Relaxed structures: Im-3m Li(100) on Pnma MoGe2(101)

3 cells of Li(100) on 1 of MoGe2(101), with [001] along [010]; the film is strained by +2.2% and −0.7% in the plane and −1.2% along its normal. The learned potential PET-MAD placed the film on the substrate, for up to three pairs of terminations. DFT then relaxed up to 6 Å on each side of the interface, with the rest of the substrate held and the rest of the film rigid, and the same atoms of each slab alone.

The interface (24 Ge, 21 Li and 12 Mo atoms), relaxed in r2SCAN+rVV10:
57
Lattice="3.4513 0 0 0 10.6489 0 0 0 38.4" pbc="T T F"
Ge 2.591 1.892 6.607
Mo 0.864 3.716 6.681
Ge 0.863 6.324 7.092
Ge 2.59 9.531 7.623
Mo 0.864 0.801 8.247
Ge 2.592 4.83 8.207
Mo 2.59 7.237 9.045
Ge 0.865 3.242 9.177
Ge 0.865 9.151 9.475
Ge 2.589 1.457 10.169
Mo 2.588 4.302 10.819
Ge 0.862 6.366 10.842
Ge 2.589 8.671 11.517
Mo 0.862 0.056 11.607
Ge 0.863 2.875 12.178
Ge 2.588 5.883 12.838
Ge 2.588 1.114 13.249
Mo 0.863 7.771 13.33
Mo 2.588 3.531 14.135
Ge 0.863 10.188 14.216
Ge 0.863 5.419 14.627
Ge 2.588 8.427 15.287
Mo 2.591 0.591 15.872
Ge 0.866 2.637 15.981
Ge 2.584 4.903 16.646
Mo 0.858 6.971 16.658
Ge 0.868 9.756 17.173
Ge 2.598 2.12 18.037
Ge 2.579 8.021 18.268
Mo 0.854 4.04 18.487
Mo 2.604 10.415 19.062
Ge 0.845 6.504 19.315
Ge 0.911 1.511 19.976
Ge 2.55 4.952 20.351
Ge 0.863 9.459 20.697
Mo 2.571 7.655 20.866
Li 2.735 2.763 21.295
Li 2.607 0.171 21.969
Li 0.745 5.842 22.087
Li 0.993 8.511 23.164
Li 2.244 4.442 23.439
Li 1.014 1.765 23.577
Li 2.966 6.728 24.892
Li 2.882 10.276 25.041
Li 3.084 3.087 25.476
Li 1.281 1.334 26.832
Li 1.281 4.883 26.832
Li 1.281 8.433 26.832
Li 3.007 3.112 28.497
Li 3.007 6.662 28.497
Li 3.007 10.212 28.497
Li 1.282 1.345 30.145
Li 1.282 4.895 30.145
Li 1.282 8.444 30.145
Li 3.008 3.122 31.971
Li 3.008 6.672 31.971
Li 3.008 10.222 31.971

The slab of Pnma MoGe2(101) alone (24 Ge and 12 Mo atoms), relaxed in r2SCAN+rVV10:
36
Lattice="3.4513 0 0 0 10.6489 0 0 0 28" pbc="T T F"
Ge 2.591 1.892 6.876
Mo 0.864 3.716 6.95
Ge 0.863 6.324 7.36
Ge 2.59 9.531 7.891
Mo 0.864 0.801 8.516
Ge 2.592 4.83 8.475
Mo 2.59 7.237 9.313
Ge 0.865 3.242 9.445
Ge 0.865 9.151 9.744
Ge 2.589 1.457 10.438
Mo 2.588 4.302 11.087
Ge 0.862 6.366 11.11
Ge 2.589 8.671 11.785
Mo 0.862 0.056 11.875
Ge 0.863 2.875 12.446
Ge 2.588 5.883 13.106
Ge 2.588 1.114 13.517
Mo 0.863 7.771 13.598
Mo 2.588 3.531 14.403
Ge 0.863 10.188 14.484
Ge 0.863 5.419 14.896
Ge 2.588 8.427 15.556
Mo 2.588 0.578 16.145
Ge 0.863 2.628 16.227
Ge 2.588 4.905 16.906
Mo 0.863 6.973 16.933
Ge 0.863 9.768 17.514
Ge 2.588 2.111 18.268
Ge 2.588 8.018 18.579
Mo 0.863 4.004 18.723
Mo 2.588 10.448 19.423
Ge 0.863 6.41 19.562
Ge 0.863 1.672 20.122
Ge 2.588 4.877 20.683
Ge 0.863 9.365 21.009
Mo 2.588 7.554 21.082

The strained slab of Im-3m Li(100) alone (21 Li atoms), relaxed in r2SCAN+rVV10:
21
Lattice="3.4513 0 0 0 10.6489 0 0 0 24" pbc="T T F"
Li 0.879 0.541 6.705
Li 0.879 4.091 6.705
Li 0.879 7.641 6.705
Li 2.604 2.314 8.581
Li 2.604 5.864 8.581
Li 2.604 9.413 8.581
Li 0.878 0.536 10.342
Li 0.878 4.086 10.342
Li 0.878 7.636 10.342
Li 2.604 2.309 12.002
Li 2.604 5.859 12.002
Li 2.604 9.408 12.002
Li 0.879 0.538 13.666
Li 0.879 4.087 13.666
Li 0.879 7.637 13.666
Li 2.606 2.32 15.315
Li 2.606 5.87 15.315
Li 2.606 9.419 15.315
Li 0.88 0.548 17.141
Li 0.88 4.098 17.141
Li 0.88 7.647 17.141

The interface (24 Ge, 21 Li and 12 Mo atoms), relaxed in r2SCAN+rVV10:
57
Lattice="3.4513 0 0 0 10.6489 0 0 0 38.4" pbc="T T F"
Ge 2.592 5.454 6.509
Mo 2.591 7.992 6.988
Ge 0.867 9.904 7.006
Mo 0.86 3.822 7.735
Ge 2.586 1.908 7.767
Ge 0.865 6.605 8.281
Ge 2.591 9.593 8.908
Mo 0.866 0.853 9.409
Ge 2.589 4.858 9.371
Mo 2.589 7.283 10.246
Ge 0.864 3.286 10.309
Ge 0.865 9.176 10.726
Ge 2.59 1.526 11.367
Mo 2.588 4.329 11.962
Ge 0.863 6.393 12.017
Ge 2.588 8.677 12.709
Mo 0.863 0.091 12.764
Ge 0.863 2.875 13.354
Ge 2.588 5.883 14.014
Ge 2.588 1.114 14.425
Mo 0.863 7.771 14.506
Mo 2.588 3.531 15.311
Ge 0.863 10.188 15.392
Ge 0.863 5.436 15.811
Ge 2.588 8.435 16.505
Mo 2.589 0.56 17.045
Ge 0.863 2.622 17.098
Ge 2.589 4.928 17.758
Mo 0.863 6.977 17.918
Ge 0.863 9.776 18.504
Ge 2.589 2.138 19.113
Mo 0.863 4.018 19.414
Ge 2.589 7.988 19.643
Mo 2.589 10.551 20.357
Ge 0.863 6.185 20.576
Ge 0.863 1.829 20.968
Li 0.864 8.536 21.517
Li 2.589 4.075 21.579
Li 0.864 0.047 22.622
Li 2.589 6.664 22.621
Li 2.591 1.942 23.261
Li 2.591 9.265 24.022
Li 0.867 4.124 24.879
Li 0.866 7.322 25.196
Li 0.868 0.608 25.449
Li 2.593 2.268 26.955
Li 2.593 5.818 26.955
Li 2.593 9.368 26.955
Li 0.867 0.497 28.62
Li 0.867 4.047 28.62
Li 0.867 7.597 28.62
Li 2.594 2.28 30.268
Li 2.594 5.829 30.268
Li 2.594 9.379 30.268
Li 0.869 0.507 32.094
Li 0.869 4.057 32.094
Li 0.869 7.607 32.094

The slab of Pnma MoGe2(101) alone (24 Ge and 12 Mo atoms), relaxed in r2SCAN+rVV10:
36
Lattice="3.4513 0 0 0 10.6489 0 0 0 28" pbc="T T F"
Ge 2.592 5.454 6.793
Mo 2.591 7.992 7.272
Ge 0.867 9.904 7.29
Mo 0.86 3.822 8.02
Ge 2.586 1.908 8.051
Ge 0.865 6.605 8.565
Ge 2.591 9.593 9.192
Mo 0.866 0.853 9.693
Ge 2.589 4.858 9.656
Mo 2.589 7.283 10.531
Ge 0.864 3.286 10.593
Ge 0.865 9.176 11.01
Ge 2.59 1.526 11.652
Mo 2.588 4.329 12.246
Ge 0.863 6.393 12.301
Mo 0.863 0.091 13.048
Ge 2.588 8.677 12.993
Ge 0.863 2.875 13.638
Ge 2.588 5.883 14.298
Ge 2.588 1.114 14.71
Mo 0.863 7.771 14.79
Mo 2.588 3.531 15.596
Ge 0.863 10.188 15.677
Ge 0.863 5.44 16.097
Ge 2.588 8.416 16.79
Mo 2.588 0.583 17.327
Ge 0.863 2.632 17.423
Ge 2.588 4.906 18.022
Mo 0.863 6.976 18.187
Ge 0.863 9.709 18.716
Ge 2.589 2.136 19.429
Mo 0.863 4.061 19.791
Ge 2.588 8.055 20.001
Mo 2.589 10.538 20.527
Ge 2.589 5.774 20.663
Ge 0.863 1.721 21.252

The interface (24 Ge, 21 Li and 12 Mo atoms), relaxed in r2SCAN+rVV10:
57
Lattice="3.4513 0 0 0 10.6489 0 0 0 38.4" pbc="T T F"
Ge 2.59 9.539 6.511
Ge 2.6 5.014 6.885
Mo 0.863 0.734 7.23
Ge 0.864 3.302 7.746
Mo 2.589 7.254 7.924
Ge 0.865 9.113 8.326
Ge 2.589 1.505 8.997
Mo 2.589 4.288 9.565
Ge 0.863 6.325 9.614
Ge 2.589 8.648 10.309
Mo 0.863 0.054 10.415
Ge 0.863 2.87 10.95
Ge 2.589 5.865 11.612
Ge 2.588 1.114 12.04
Mo 0.863 7.771 12.121
Mo 2.588 3.531 12.926
Ge 0.863 10.188 13.007
Ge 0.863 5.419 13.418
Ge 2.588 8.427 14.078
Mo 2.588 0.561 14.668
Ge 0.863 2.625 14.723
Ge 2.588 4.909 15.415
Mo 0.863 6.973 15.47
Ge 0.863 9.779 16.085
Ge 2.588 2.096 16.737
Ge 2.588 8.018 17.116
Mo 0.862 3.986 17.198
Ge 0.862 6.415 18.035
Mo 2.588 10.42 18.113
Ge 0.862 1.684 18.594
Ge 2.588 4.628 19.128
Mo 2.588 7.434 19.676
Ge 0.862 9.379 19.797
Ge 2.587 1.368 20.547
Mo 0.862 3.349 20.544
Ge 0.862 5.921 20.812
Li 2.587 9.706 21.506
Li 2.587 5.214 22.308
Li 0.86 7.867 22.46
Li 0.861 0.733 22.564
Li 2.587 2.622 22.656
Li 0.859 4.258 24.073
Li 2.581 9.751 24.768
Li 2.581 6.505 25.065
Li 2.579 2.309 25.33
Li 0.854 0.831 26.944
Li 0.854 4.381 26.944
Li 0.854 7.93 26.944
Li 2.58 2.61 28.608
Li 2.58 6.159 28.608
Li 2.58 9.709 28.608
Li 0.856 0.842 30.257
Li 0.856 4.392 30.257
Li 0.856 7.941 30.257
Li 2.581 2.62 32.083
Li 2.581 6.169 32.083
Li 2.581 9.719 32.083

The slab of Pnma MoGe2(101) alone (24 Ge and 12 Mo atoms), relaxed in r2SCAN+rVV10:
36
Lattice="3.4513 0 0 0 10.6489 0 0 0 28" pbc="T T F"
Ge 2.59 9.539 6.787
Ge 2.6 5.014 7.161
Mo 0.863 0.734 7.506
Ge 0.864 3.302 8.022
Mo 2.589 7.254 8.201
Ge 0.865 9.113 8.602
Ge 2.589 1.505 9.274
Mo 2.589 4.288 9.841
Ge 0.863 6.325 9.89
Ge 2.589 8.648 10.586
Mo 0.863 0.054 10.691
Ge 0.863 2.87 11.227
Ge 2.589 5.865 11.889
Ge 2.588 1.114 12.316
Mo 0.863 7.771 12.397
Mo 2.588 3.531 13.202
Ge 0.863 10.188 13.283
Ge 0.863 5.419 13.694
Ge 2.588 8.427 14.354
Mo 2.588 0.561 14.944
Ge 0.863 2.625 14.999
Ge 2.588 4.909 15.691
Mo 0.863 6.973 15.746
Ge 0.863 9.754 16.33
Ge 2.588 2.118 16.989
Ge 2.588 7.999 17.418
Mo 0.863 4.005 17.495
Mo 2.588 10.412 18.321
Ge 0.863 6.42 18.365
Ge 0.863 1.663 18.792
Ge 2.588 4.673 19.47
Mo 2.588 7.429 20.013
Ge 0.863 9.375 19.966
Ge 2.589 1.323 20.722
Mo 0.863 3.26 20.716
Ge 0.862 5.812 21.274
